Relaxed structures: AlP/In0.1875Ga0.8125P on In0.1875Ga0.8125P(110)

Each layer is strained to the substrate's lattice, and an alloy is one quasirandom cell.

Bulk In0.1875Ga0.8125P, strained in its (110) plane (In0.1875Ga0.8125P), relaxed in r2SCAN+rVV10:
{"group": "Pmm2", "cell": {"a": 7.805, "b": 7.81, "c": 11.038}, "sites": [["Ga", "1a", 0, 0, 0.499], ["Ga", "1a", 0, 0, 0.9994], ["Ga", "1c", 0.5, 0, 0.4995], ["Ga", "1c", 0.5, 0, 0.9999], ["Ga", "1d", 0.5, 0.5, 0.0009], ["Ga", "4i", 0.2521, 0.2437, 0.2475], ["Ga", "4i", 0.2523, 0.2435, 0.7525], ["In", "1b", 0, 0.5, 0.5], ["In", "1b", 0, 0.5, 0.9998], ["In", "1d", 0.5, 0.5, 0.5], ["P", "2e", 0.2499, 0, 0.1205], ["P", "2e", 0.2517, 0, 0.6227], ["P", "2f", 0.2501, 0.5, 0.641], ["P", "2f", 0.2616, 0.5, 0.1324], ["P", "2g", 0, 0.2362, 0.8698], ["P", "2g", 0, 0.2383, 0.3673], ["P", "2h", 0.5, 0.2365, 0.3695], ["P", "2h", 0.5, 0.248, 0.8776]]}

A superlattice of the two layers (32 Al, 26 Ga, 6 In and 64 P atoms), relaxed in r2SCAN:
128
Lattice="7.805 0 0 0 11.038 0 0 0 30.9816" pbc="T T T"
Al 0 0.005 0.946
Al 3.902 0.007 0.925
P 1.952 4.158 0.931
P 5.853 4.158 0.931
Al 0 5.52 0.942
Al 3.902 5.521 0.948
P 1.951 9.679 0.931
P 5.854 9.679 0.931
P 3.902 1.397 2.849
Al 1.952 2.765 2.849
Al 5.853 2.765 2.849
P 0 1.4 2.858
P 0 6.92 2.854
P 3.902 6.92 2.858
Al 1.952 8.286 2.85
Al 5.853 8.286 2.85
Al 0 0.007 4.771
Al 3.902 0.008 4.772
P 1.952 4.159 4.77
P 5.853 4.159 4.77
Al 0 5.527 4.771
Al 3.902 5.526 4.771
P 1.951 9.679 4.77
P 5.854 9.679 4.77
P 0 1.401 6.684
P 3.903 1.398 6.694
Al 1.952 2.766 6.691
Al 5.853 2.766 6.691
P 0 6.921 6.688
P 3.903 6.921 6.684
Al 1.952 8.288 6.69
Al 5.853 8.288 6.69
Al 0 0.008 8.597
Al 3.903 0.01 8.619
P 1.952 4.159 8.611
P 5.853 4.159 8.611
Al 0 5.524 8.602
Al 3.903 5.525 8.595
P 1.951 9.678 8.612
P 5.854 9.678 8.612
P 0 1.408 10.502
P 3.903 1.407 10.54
Al 1.951 2.772 10.538
Al 5.854 2.772 10.538
P 0 6.908 10.522
P 3.903 6.917 10.505
Al 1.95 8.279 10.529
Al 5.855 8.279 10.529
Al 0 0 12.401
Al 0 5.522 12.446
Al 3.903 5.518 12.412
P 1.951 9.685 12.441
P 5.854 9.685 12.441
Al 3.903 11.036 12.45
P 1.957 4.154 12.472
P 5.848 4.154 12.472
P 0 1.421 14.266
P 0 6.987 14.301
P 3.903 6.954 14.271
P 3.903 1.33 14.406
Al 1.969 2.714 14.369
Al 5.836 2.714 14.369
Al 1.969 8.302 14.364
Al 5.836 8.302 14.364
In 3.903 5.512 16.344
In 0 11.03 16.347
P 1.951 3.948 16.366
P 5.854 3.948 16.366
In 0 5.513 16.353
P 2.044 9.563 16.37
P 5.761 9.563 16.37
Ga 3.903 11.016 16.379
P 3.903 1.344 18.339
P 0 1.423 18.417
Ga 1.968 2.724 18.373
Ga 5.837 2.724 18.373
P 3.903 6.944 18.415
P 0 6.969 18.406
Ga 1.967 8.293 18.37
Ga 5.838 8.293 18.37
P 1.964 4.151 20.274
P 5.841 4.151 20.274
Ga 0 5.517 20.271
Ga 3.903 5.511 20.27
P 1.951 9.692 20.274
P 5.854 9.692 20.273
Ga 0 11.032 20.269
Ga 3.903 11.027 20.271
P 0 1.419 22.123
P 3.903 6.941 22.126
P 0 6.967 22.137
P 3.903 1.338 22.207
Ga 1.968 2.719 22.174
Ga 5.837 2.719 22.174
Ga 1.967 8.29 22.177
Ga 5.838 8.29 22.177
P 1.951 3.947 24.178
P 5.854 3.947 24.178
In 0 5.508 24.19
In 3.903 5.507 24.197
P 2.042 9.561 24.176
P 5.763 9.561 24.176
In 0 11.027 24.194
Ga 3.903 11.01 24.171
P 3.902 1.328 26.138
Ga 1.97 2.712 26.175
Ga 5.835 2.712 26.175
P 0 6.98 26.235
Ga 1.969 8.3 26.181
Ga 5.836 8.3 26.182
P 0 1.415 26.268
P 3.903 6.948 26.263
Ga 0 0 28.133
P 1.958 4.155 28.063
P 5.847 4.155 28.063
Ga 0 5.522 28.092
Ga 3.902 5.519 28.124
P 1.951 9.686 28.094
P 5.854 9.686 28.094
Ga 3.902 11.035 28.087
P 0 1.406 30.026
P 3.902 1.406 29.99
Ga 1.95 2.769 29.985
Ga 5.855 2.769 29.985
P 0 6.908 30.01
P 3.902 6.916 30.025
Ga 1.95 8.277 29.995
Ga 5.855 8.277 29.995
